Relaxed surfaces of Sr3Mo2O7 (I4/mmm)

Miller indices refer to the conventional cell with roughly a = 3.9 Å, c = 20.7 Å. A slab's termination, or an adsorbate's site, needn't be the most stable one. Unless it was free, the lattice is the bulk crystal's, which may come from another functional.

A (001) slab (4 Mo, 14 O and 6 Sr atoms), relaxed in PBEsol:
24
Lattice="3.9478 0 0 0 3.9478 0 0 0 33.5368" pbc="T T F"
O 0 0 7.72
Sr 1.974 1.974 7.975
Mo 0 0 9.709
O 1.974 0 9.714
O 0 1.974 9.714
O 0 0 11.678
Sr 1.974 1.974 11.714
Mo 0 0 13.647
O 1.974 0 13.644
O 0 1.974 13.644
Sr 1.974 1.974 15.455
O 0 0 15.678
O 1.974 1.974 17.859
Sr 0 0 18.082
O 1.974 0 19.893
O 0 1.974 19.893
Mo 1.974 1.974 19.89
Sr 0 0 21.823
O 1.974 1.974 21.858
O 1.974 0 23.823
O 0 1.974 23.823
Mo 1.974 1.974 23.827
Sr 0 0 25.562
O 1.974 1.974 25.817

A (101) slab (12 Mo, 42 O and 18 Sr atoms), relaxed in PBEsol with the first 26 atoms held:
72
Lattice="7.8955 0 0 -1.9739 10.3481 0 0 0 27.0258" pbc="T T F"
Sr 1.974 9.595 11.575
Sr 5.922 9.595 11.575
O 1.974 1.17 11.949
O 5.922 1.17 11.949
Sr 0 2.941 12.293
Sr 3.948 2.941 12.293
O 0 5.302 12.752
O 3.948 5.302 12.752
Mo 0 7.293 13.139
O 1.974 7.295 13.139
Mo 3.948 7.293 13.139
O 5.922 7.295 13.139
O 0 9.219 13.513
O 3.948 9.219 13.513
O 0 0.794 13.887
Mo 1.974 0.796 13.887
O 3.948 0.794 13.887
Mo 5.922 0.796 13.887
O 1.974 2.787 14.274
O 5.922 2.787 14.274
Sr 1.974 5.148 14.733
Sr 5.922 5.148 14.733
O 0 6.919 15.077
O 3.948 6.919 15.077
Sr 1.974 8.842 15.451
Sr 5.922 8.842 15.451
Sr -0.003 0.159 8.028
O 1.789 2.117 8.115
O 6.106 2.106 8.115
Sr 3.949 3.533 8.578
Sr -0.002 3.669 8.713
O 3.95 5.989 9.102
O 5.925 8.022 9.143
O 0 6.029 9.16
Mo 3.928 7.923 9.303
Mo 0.026 7.952 9.32
O 1.976 7.961 9.258
O -0.008 9.939 9.553
O 3.96 9.922 9.556
Mo 2.014 1.494 9.971
O 3.947 1.505 9.982
Mo 5.88 1.485 9.97
O -0.001 1.485 10.091
O 1.997 3.513 10.474
O 5.897 3.51 10.468
Sr 5.905 5.886 10.845
Sr 1.993 5.871 10.867
O -0.033 7.81 11.243
O 3.98 7.782 11.232
O 2.007 0.279 15.783
O 5.889 0.307 15.794
Sr -0.019 2.218 16.159
Sr 3.965 2.203 16.181
O -0.023 4.576 16.552
O 3.972 4.579 16.558
O 1.974 6.604 16.935
O 5.922 6.584 17.044
Mo -0.04 6.595 17.055
Mo 3.989 6.604 17.056
O 0.008 8.498 17.473
O 3.936 8.515 17.47
Mo 1.948 0.137 17.706
Mo 5.942 0.166 17.723
O -0.002 0.128 17.768
O 3.945 0.067 17.883
O 1.974 2.06 17.866
O 5.92 2.1 17.924
Sr 1.976 4.42 18.313
Sr 5.921 4.556 18.448
O 0.185 5.972 18.91
O 3.763 5.983 18.911
Sr 1.977 7.93 18.998

A (110) slab (8 Mo, 28 O and 12 Sr atoms), relaxed in PBEsol with the first 20 atoms held:
48
Lattice="5.583 0 0 -2.7915 10.1581 0 0 0 26.5659" pbc="T T F"
O 0 0 11.887
Sr 2.791 0 11.887
Mo 0 1.962 11.887
Sr 2.791 3.763 11.887
O 0 3.989 11.887
O 2.791 6.169 11.887
Sr 0 6.395 11.887
Mo 2.791 8.197 11.887
O 1.396 1.959 13.283
O 4.187 1.959 13.283
O -1.396 8.199 13.283
O 1.396 8.199 13.283
Sr 0 0 14.679
O 2.791 0 14.679
Mo 2.791 1.962 14.679
Sr 0 3.763 14.679
O 2.791 3.989 14.679
O 0 6.169 14.679
Sr 2.791 6.395 14.679
Mo 0 8.197 14.679
O 4.435 2.017 7.98
O -1.644 8.141 7.98
O 2.791 0 9.012
Sr 0 0 9.057
Mo 2.965 1.977 9.088
Mo -0.173 8.181 9.088
Sr 0.085 3.785 9.191
O 2.691 3.938 9.197
O 0.1 6.22 9.197
Sr 2.706 6.373 9.191
O 1.322 1.924 10.426
O 1.469 8.234 10.426
O 4.033 1.905 10.669
O -1.241 8.253 10.669
O 1.241 1.905 15.897
O 1.55 8.253 15.897
O 4.114 1.924 16.14
O -1.322 8.234 16.14
Sr 2.877 3.785 17.375
O -0.1 3.938 17.369
O 2.892 6.22 17.369
Sr -0.085 6.373 17.375
Sr 2.791 0 17.509
Mo 0.173 1.977 17.478
Mo 2.618 8.181 17.478
O 0 0 17.554
O 1.644 2.017 18.586
O 1.148 8.141 18.586

A (312) slab (18 Mo, 63 O and 27 Sr atoms), relaxed in PBEsol with the first 44 atoms held:
108
Lattice="10.5346 0 0 -2.9588 12.1282 0 0 0 26.8726" pbc="T T F"
O 6.796 4.87 11.339
O 5.317 10.935 11.339
Sr 2.889 1.99 11.417
O 1.628 8.107 11.445
O 5.208 2.556 11.711
Sr 3.947 8.673 11.738
O 0.04 5.792 11.817
O -1.439 11.856 11.817
Mo 7.164 3.033 11.958
O 9.055 3.494 12.197
Sr 7.576 9.558 12.197
Mo 0.412 3.956 12.437
O 7.536 1.196 12.578
O 6.056 7.26 12.578
O 2.367 4.433 12.684
Sr 0.67 10.443 12.656
O 2.989 11.009 12.95
Sr 4.687 4.998 12.977
O 0.78 2.118 13.056
O -0.7 8.182 13.056
Mo 4.945 11.486 13.197
Sr 8.316 5.884 13.436
O 6.836 11.948 13.436
Mo 1.152 0.281 13.676
O 6.796 3.585 13.817
O 5.317 9.65 13.817
O 3.107 0.758 13.923
Sr 1.41 6.769 13.895
Sr 5.427 1.324 14.216
O 3.729 7.335 14.189
O 0.04 4.507 14.295
O -1.439 10.571 14.295
Mo 5.684 7.812 14.436
Sr 9.055 2.209 14.675
O 7.576 8.273 14.675
Mo -1.067 8.735 14.915
Sr 2.149 3.094 15.134
O 6.056 5.975 15.056
O 4.577 12.039 15.056
O 0.888 9.212 15.162
O 4.469 3.66 15.428
O 0.78 0.833 15.534
O -0.7 6.897 15.534
Sr 3.207 9.778 15.455
O 5.368 11.614 7.825
Sr 3.632 0.877 8.082
O 0.564 4.456 8.175
O -0.524 10.565 8.22
O 6.035 1.387 8.327
Mo 7.936 1.196 8.485
O 9.672 2.036 8.544
Mo 0.958 2.8 8.776
Sr 8.273 8.515 8.754
O 6.95 6.036 8.928
O 3.054 3.169 9.093
Sr 1.363 9.36 9.179
O 1.475 0.934 9.277
O -0.001 7.19 9.333
Sr 5.422 3.841 9.374
Mo 5.498 10.592 9.429
O 3.625 10.062 9.512
Sr 9.039 4.873 9.665
O 7.486 10.835 9.657
Mo -1.16 11.274 9.898
O 6.006 8.567 10.033
O 7.587 2.499 10.067
Sr 2.099 5.55 10.112
O 0.822 11.825 10.253
O 4.492 6.1 10.547
O 0.801 3.271 10.629
Mo 6.368 6.715 10.628
Sr 6.065 0.2 10.702
O -0.774 9.47 10.681
Sr 9.824 1.092 11.01
O 8.261 7.184 10.975
Mo -0.344 7.614 11.213
Mo 6.441 4.153 15.659
O 8.37 4.583 15.898
Sr 6.807 10.675 15.863
O 6.87 2.297 16.191
Mo -0.272 5.053 16.244
O 5.296 8.496 16.244
Sr 0.032 11.568 16.171
O 1.604 5.667 16.326
O 2.316 12.07 16.62
O 0.09 3.2 16.839
Sr 3.998 6.218 16.76
O -1.491 9.268 16.806
Mo 7.256 0.493 16.975
O 9.146 0.932 17.216
Sr 7.592 6.895 17.208
Mo 0.599 1.175 17.444
O 2.471 1.706 17.361
O 6.097 4.577 17.539
Sr 0.674 7.926 17.499
O 4.622 10.834 17.596
Sr 4.734 2.408 17.693
O 3.043 8.598 17.779
O -0.854 5.731 17.944
Sr 8.358 3.253 18.118
Mo 5.138 8.967 18.097
O 6.959 9.731 18.329
Mo -1.84 10.571 18.387
O 0.062 10.38 18.546
O 6.62 1.203 18.653
O 5.533 7.312 18.697
Sr 2.465 10.89 18.791
O 0.729 0.153 19.048

A (100) slab (12 Mo, 42 O and 18 Sr atoms), relaxed in PBEsol with the first 24 atoms held:
72
Lattice="3.9478 0 0 0 20.3161 0 0 0 25.2694" pbc="T T F"
Sr 0 0 11.648
O 1.974 1.959 11.648
Sr 0 3.763 11.648
O 0 6.169 11.648
Mo 0 8.197 11.648
O 1.974 8.199 11.648
O 0 10.158 11.648
Mo 0 12.12 11.648
O 1.974 12.117 11.648
O 0 14.147 11.648
Sr 0 16.553 11.648
O 1.974 18.357 11.648
O 1.974 0 13.622
O 0 1.959 13.622
Mo 1.974 1.962 13.622
O 1.974 3.989 13.622
Sr 1.974 6.395 13.622
O 0 8.199 13.622
Sr 1.974 10.158 13.622
O 0 12.117 13.622
Sr 1.974 13.921 13.622
O 1.974 16.327 13.622
O 0 18.357 13.622
Mo 1.974 18.355 13.622
O 1.974 1.987 7.605
O 0 10.158 7.643
O 1.974 18.329 7.605
O 1.974 8.186 7.698
O 1.974 12.131 7.698
Mo 0 8.196 7.786
Mo 0 12.12 7.786
Sr 0 0 7.871
Sr 0 3.777 7.894
Sr 0 16.539 7.894
O 0 6.201 7.967
O 0 14.115 7.967
Sr 1.974 10.158 9.495
O 1.974 0 9.647
O 0 1.946 9.647
Mo 1.974 1.951 9.634
O 1.974 3.986 9.623
Sr 1.974 6.403 9.611
Sr 1.974 13.913 9.611
O 1.974 16.33 9.623
O 0 18.37 9.647
Mo 1.974 18.365 9.634
O 0 8.299 9.693
O 0 12.017 9.693
O 1.974 1.859 15.576
O 0 6.172 15.647
Mo 0 8.207 15.636
O 1.974 8.212 15.622
O 0 10.158 15.622
Mo 0 12.109 15.636
O 1.974 12.104 15.622
O 0 14.145 15.647
O 1.974 18.457 15.576
Sr 0 3.755 15.658
Sr 0 16.561 15.658
Sr 0 0 15.774
O 1.974 3.957 17.303
O 1.974 16.359 17.303
Sr 1.974 6.381 17.375
Sr 1.974 10.158 17.398
Sr 1.974 13.935 17.375
Mo 1.974 1.962 17.483
Mo 1.974 18.354 17.483
O 1.974 0 17.626
O 0 1.973 17.571
O 0 18.344 17.571
O 0 8.171 17.664
O 0 12.145 17.664

A (314) slab (18 Mo, 63 O and 27 Sr atoms), relaxed in PBEsol with the first 46 atoms held:
108
Lattice="10.5346 0 0 1.4794 12.3959 0 0 0 26.9389" pbc="T T F"
Sr 2.889 0.912 11.337
O 3.847 7.084 11.391
O 1.52 5.476 11.513
O 2.259 11.674 11.513
O 9.795 3.86 11.651
Sr 10.535 10.058 11.651
O 7.536 2.244 11.789
O 8.275 8.442 11.789
O 5.208 0.636 11.911
Sr 6.166 6.808 11.965
Mo 1.152 3.634 12.119
Mo 7.164 0.402 12.395
Sr 3.629 9.625 12.549
O 3.107 3.401 12.603
O 0.78 1.793 12.725
O 1.52 7.991 12.725
O 9.055 0.177 12.863
Sr 9.795 6.375 12.863
O 7.536 4.758 13.002
O 8.275 10.956 13.002
O 5.948 9.348 13.123
Sr 5.427 3.124 13.177
Mo 1.891 12.347 13.331
Mo 7.904 9.115 13.607
Sr 2.889 5.941 13.762
O 3.847 12.113 13.816
O 0.78 4.307 13.937
O 1.52 10.505 13.937
Sr 9.055 2.691 14.076
O 9.795 8.889 14.076
O 6.796 1.075 14.214
O 7.536 7.273 14.214
O 5.208 5.665 14.336
Sr 6.166 11.837 14.39
Mo 1.152 8.663 14.544
Mo 7.164 5.431 14.82
Sr 2.149 2.258 14.974
O 3.107 8.43 15.028
O 10.575 0.624 15.149
O 11.314 6.822 15.149
O 9.055 5.206 15.288
Sr 9.795 11.404 15.288
O 6.796 3.589 15.426
O 7.536 9.787 15.426
O 4.469 1.981 15.548
Sr 5.427 8.153 15.602
Sr 5.016 11.671 7.89
O 3.106 10.077 7.988
O 8.059 0.846 8.22
O 4.028 3.1 8.32
Sr 11.358 8.864 8.302
O 7.31 11.719 8.546
Mo 2.501 2.22 8.688
Mo 9.219 11.555 8.81
O 1.582 0.495 9
O 2.268 6.745 9.073
O 11.2 11.252 9.145
Sr 4.274 8.309 9.16
O 8.983 9.577 9.227
Sr 6.176 2.083 9.267
O 8.401 3.407 9.434
Sr 10.411 5.047 9.415
O 6.658 8.056 9.601
Mo 2.577 11.058 9.62
Mo 8.499 7.818 9.91
Sr 9.726 1.381 10.103
O 1.545 2.949 10.245
O 4.568 10.785 10.188
Sr 3.641 4.733 10.259
O 10.471 7.547 10.405
O 2.164 9.22 10.364
O 8.254 5.94 10.584
O 9.094 11.979 10.662
O 5.944 4.256 10.819
Sr 6.88 10.531 10.788
Mo 1.823 7.325 10.9
Mo 7.897 4.097 11.134
Mo 10.95 4.977 15.844
Mo 6.479 1.755 16.1
O 2.376 4.849 16.118
Sr 2.966 10.968 16.134
O 10.606 3.161 16.425
Sr 9.07 7.696 16.438
O 11.156 9.175 16.431
O 8.375 1.573 16.557
O 6.799 6.134 16.626
O 5.241 10.496 16.628
O 7.538 12.312 16.609
Sr 4.695 4.493 16.656
Mo 10.359 1.267 16.943
O 1.7 1.035 17.296
Sr 2.18 7.233 17.316
Mo 7.264 10.482 17.328
O 10.487 5.836 17.47
O 11.427 11.832 17.53
Sr 8.28 4.027 17.643
O 5.931 2.599 17.746
O 9.131 10.319 17.681
Sr 4.114 0.85 17.902
O 4.55 6.935 17.87
O 6.945 8.589 17.965
O 2.481 9.64 18.177
Mo 11.054 10.059 18.152
Mo 6.459 6.783 18.41
Sr 4.704 9.499 18.879
O 6.45 11.194 18.86
O 7.142 5.529 19.43
O 10.758 9.408 19.708

A (213) slab (14 Mo, 49 O and 21 Sr atoms), relaxed in PBEsol with the first 32 atoms held:
84
Lattice="8.8275 0 0 -0.8827 10.4976 0 0 0 27.2636" pbc="T T F"
O 7.945 3.678 11.477
Mo 0 10.158 11.612
O 4.414 10.16 11.611
O 6.179 5.865 11.819
Sr 3.531 1.782 11.971
O 0 8.196 12.123
O 1.765 3.9 12.331
Mo 6.179 3.902 12.33
O 7.062 10.383 12.465
Sr 0 5.868 12.73
O 6.179 2.004 12.825
Sr 2.648 8.638 12.92
O 4.414 4.123 13.185
O 1.765 0.108 13.319
Mo 6.179 0.106 13.32
O 2.648 6.31 13.527
Sr 0 2.227 13.679
O 5.296 8.641 13.832
Mo 2.648 4.348 14.039
O 7.062 4.346 14.039
O 4.414 0.331 14.174
Sr 5.296 6.314 14.438
O 2.648 2.45 14.534
Sr 7.945 9.083 14.629
O 0.883 4.568 14.893
Mo 2.648 0.552 15.028
O 7.062 0.554 15.028
O 7.945 6.755 15.236
Sr 5.296 2.672 15.388
O 1.765 9.087 15.54
O 3.531 4.791 15.748
Mo 7.945 4.793 15.747
O -0.164 9.228 7.488
O 6.594 7.13 7.701
Sr 4.244 7.273 7.976
O 6.057 2.929 8.092
Mo 7.167 8.762 8.338
O 2.623 9.082 8.332
Sr 1.835 0.689 8.627
O 4.473 5.031 8.74
O -0.044 2.9 8.977
Mo 4.501 3.109 8.999
Sr 7.141 4.978 8.997
O 5.382 9.252 9.082
O 4.422 1.122 9.353
O 2.619 3.207 9.735
Sr 1.009 7.768 9.723
Mo 3.562 9.723 9.854
O 7.866 9.8 9.877
Sr 7.071 1.363 9.963
O 0.818 5.4 10.217
Mo 0.862 3.446 10.519
O 3.54 7.737 10.513
O 5.198 3.343 10.73
O 1.788 9.977 10.753
O 0.901 1.588 11.123
Sr 3.516 5.407 11.058
Sr 6.127 8.219 11.376
O 0.899 0.783 15.928
Sr 1.858 6.746 15.985
O 7.895 2.854 16.21
Sr 4.404 9.538 16.306
O 3.636 1.093 16.632
O 6.145 4.95 16.574
Mo 7.941 0.994 16.826
O 4.386 7.195 16.912
O 7.113 9.554 17.106
Sr 1.771 3.067 17.422
O 0.018 5.249 17.478
Mo 4.396 5.184 17.534
O 6.182 1.196 17.622
Sr 6.968 7.207 17.645
O 4.42 3.279 18.017
Sr 0.69 9.965 18.289
Mo 4.295 1.285 18.396
O -0.029 1.616 18.381
O 2.616 5.514 18.365
Sr 6.945 3.541 18.599
O 3.425 9.862 18.67
Mo 0.887 6.297 18.866
O 5.468 5.816 19.012
O 2.712 1.496 19.248
Sr 3.777 7.59 19.315
O -0.006 7.775 19.37

A (103) slab (8 Mo, 28 O and 12 Sr atoms), relaxed in PBEsol with the first 23 atoms held:
48
Lattice="3.9478 0 0 -1.9739 11.7581 0 0 0 30.4792" pbc="T T F"
Sr 0 1.263 12.019
O 0 6.089 12.547
Mo 0 10.47 12.817
O 1.974 10.469 12.816
O 0 3.341 13.23
Sr 1.974 7.782 13.534
O 1.974 0.464 13.838
Mo 0 5.093 14.252
O 1.974 5.095 14.253
O 0 9.474 14.521
Sr 1.974 2.542 15.05
O 0 6.788 15.24
Sr 1.974 11.033 15.43
O 0 4.101 15.958
Mo 0 8.482 16.227
O 1.974 8.48 16.226
O 0 1.353 16.641
Sr 1.974 5.794 16.945
O 0 10.234 17.249
Mo 0 3.105 17.662
O 1.974 3.107 17.663
O 0 7.486 17.932
Sr 1.974 0.554 18.46
O 1.974 1.879 7.978
Sr 0 3.069 8.791
O 0 10.593 8.828
Mo 1.974 0.61 9.315
O 0 0.633 9.396
O 0 5.201 9.989
Sr 1.974 9.821 10.136
O 1.974 2.368 10.552
O 1.974 7.076 10.713
Mo 0 6.932 10.812
O 0 11.542 11.19
Sr 1.974 4.473 11.642
O 0 8.76 11.758
O 0 4.855 18.699
Sr 1.974 9.085 18.815
O 0 2.196 19.407
Mo 0 6.654 19.696
O 1.974 6.521 19.756
O 1.974 11.251 19.804
Sr 1.974 3.826 20.136
O 0 8.39 20.506
Mo 0 1.062 21.09
O 1.974 1.171 21.077
Sr 0 10.462 21.767
O 1.974 11.618 22.524

A (101) slab (6 Mo, 21 O and 9 Sr atoms), relaxed in PBEsol with the first 14 atoms held:
36
Lattice="3.9478 0 0 -1.9739 10.3481 0 0 0 26.6521" pbc="T T F"
O 0 7.672 11.202
Sr 1.974 9.595 11.575
O 1.974 1.17 11.949
Sr 0 2.941 12.293
O 0 5.302 12.752
Mo 0 7.293 13.139
O 1.974 7.295 13.139
O 0 9.219 13.513
O 0 0.794 13.887
Mo 1.974 0.796 13.887
O 1.974 2.787 14.274
Sr 1.974 5.148 14.733
O 0 6.919 15.077
Sr 1.974 8.842 15.451
O 1.974 1.924 8.006
Sr 1.974 10.317 7.956
Sr 0 3.579 8.598
O 0 5.966 9.042
O 1.974 7.966 9.136
Mo 0 7.865 9.201
O 0 9.88 9.572
O 0 1.467 9.991
Mo 1.974 1.471 9.969
O 1.974 3.502 10.354
Sr 1.974 5.887 10.853
O 1.974 0.335 15.762
Sr 0 2.233 16.167
O 0 4.583 16.438
O 1.974 6.566 16.966
Mo 0 6.601 17.069
O 0 8.497 17.398
Mo 1.974 0.107 17.619
O 0 0.09 17.692
O 1.974 2.054 17.865
Sr 1.974 4.456 18.366
O 0 5.815 18.759

A (114) slab (10 Mo, 35 O and 15 Sr atoms), relaxed in PBEsol with the first 23 atoms held:
60
Lattice="5.583 0 0 2.7915 11.5912 0 0 0 27.6317" pbc="T T F"
Mo 5.583 7.183 11.927
Sr 2.791 1.953 12.238
O 5.583 2.152 12.347
O 4.187 11.292 12.593
O 6.979 11.292 12.593
Sr 2.791 8.902 12.872
O 5.583 8.902 12.872
O 4.187 6.513 13.152
O 6.979 6.513 13.152
O 2.791 4.061 13.397
Sr 5.583 4.26 13.506
Mo 5.583 10.621 13.817
Mo 2.791 5.839 14.374
Sr 5.583 0.609 14.685
O 2.791 0.807 14.794
O 4.187 9.947 15.039
O 6.979 9.947 15.039
O 2.791 7.558 15.318
Sr 5.583 7.558 15.318
O 1.396 5.168 15.598
O 4.187 5.168 15.598
O 5.583 2.717 15.843
Sr 2.791 2.915 15.952
O 1.496 1.896 7.671
O 4.33 2.179 7.896
Sr 2.842 11.536 8.145
O 6.989 9.302 8.384
O 4.169 9.361 8.418
O 2.924 6.837 8.642
Sr 5.51 7.329 8.567
Mo 2.842 1.88 8.811
Mo 2.772 8.536 9.404
Sr 5.64 3.163 9.914
O 1.386 0.963 10.127
O 2.668 3.333 10.112
O 4.151 0.994 10.202
Sr 5.578 10.325 10.326
O 2.752 10.174 10.527
O 6.961 7.811 10.668
O 4.186 7.88 10.723
O 5.545 5.392 10.947
Sr 2.81 5.606 10.968
Mo 5.581 0.333 11.412
Mo 2.799 9.254 16.286
Mo 5.565 4.438 16.887
Sr 5.554 10.981 17.086
O 2.881 11.02 17.304
O 6.761 8.782 17.395
O 4.095 8.524 17.589
Sr 2.801 6.003 17.821
O 5.589 6.214 17.805
O 4.12 3.735 18.033
O 1.437 3.684 18.059
Sr 5.552 1.638 18.219
Mo 5.721 7.883 18.737
Mo 2.819 2.471 18.838
O 3.295 0.786 19.266
O 7.357 7.371 19.519
Sr 2.845 9.46 19.498
O 5.048 8.87 20.089

A (102) slab (12 Mo, 42 O and 18 Sr atoms), relaxed in PBEsol with the first 30 atoms held:
72
Lattice="3.9478 0 0 0 21.7964 0 0 0 28.699" pbc="T T F"
Sr 0 2.078 12.033
O 0 13.187 12.115
Sr 1.974 8.753 12.51
O 1.974 19.651 12.51
O 0 4.32 12.904
Sr 0 15.429 12.986
O 0 10.58 13.219
O 0 21.478 13.219
Mo 1.974 21.48 13.22
Mo 0 6.21 13.639
O 1.974 6.212 13.64
O 1.974 17.11 13.64
Sr 1.974 12.261 13.873
O 1.974 1.573 13.955
O 0 8.038 14.35
Sr 0 18.936 14.35
O 1.974 14.503 14.744
Sr 1.974 3.815 14.826
Mo 0 9.866 15.06
O 1.974 9.864 15.059
O 1.974 20.763 15.059
O 0 5.497 15.48
O 0 16.395 15.48
Mo 1.974 16.393 15.479
Sr 0 0.648 15.713
O 0 11.757 15.795
Sr 1.974 7.323 16.189
O 1.974 18.221 16.189
O 0 2.89 16.584
Sr 0 13.999 16.666
O 1.974 2.065 7.955
Sr 0 3.356 8.574
Sr 1.974 10.148 9.095
O 1.974 20.987 9.261
O 0 5.664 9.437
Mo 1.974 1.019 9.48
O 0 12.093 9.5
O 0 1.057 9.558
O 1.974 7.616 9.831
Mo 0 7.505 9.882
O 1.974 2.954 10.424
Sr 1.974 13.597 10.375
O 0 9.444 10.565
Sr 0 20.412 10.669
Sr 1.974 5.221 11.172
O 1.974 15.87 11.217
Mo 0 11.267 11.336
O 1.974 11.259 11.356
O 1.974 0.488 11.455
O 0 17.832 11.685
O 0 7.076 11.833
Mo 1.974 17.709 11.791
O 0 9.094 16.828
Mo 1.974 20.156 16.921
O 0 20.016 16.992
O 1.974 4.825 17.288
O 1.974 15.762 17.333
Mo 0 4.844 17.418
O 1.974 0.156 17.502
Sr 1.974 10.869 17.543
Sr 0 17.452 17.828
O 0 6.66 18.048
O 1.974 13.175 18.141
Sr 1.974 2.529 18.342
Mo 0 8.539 18.618
O 1.974 8.517 18.693
O 0 3.852 18.988
O 0 10.438 19.195
Mo 1.974 14.903 19.189
O 0 15.011 19.161
Sr 0 12.646 20.178
O 1.974 13.913 20.775
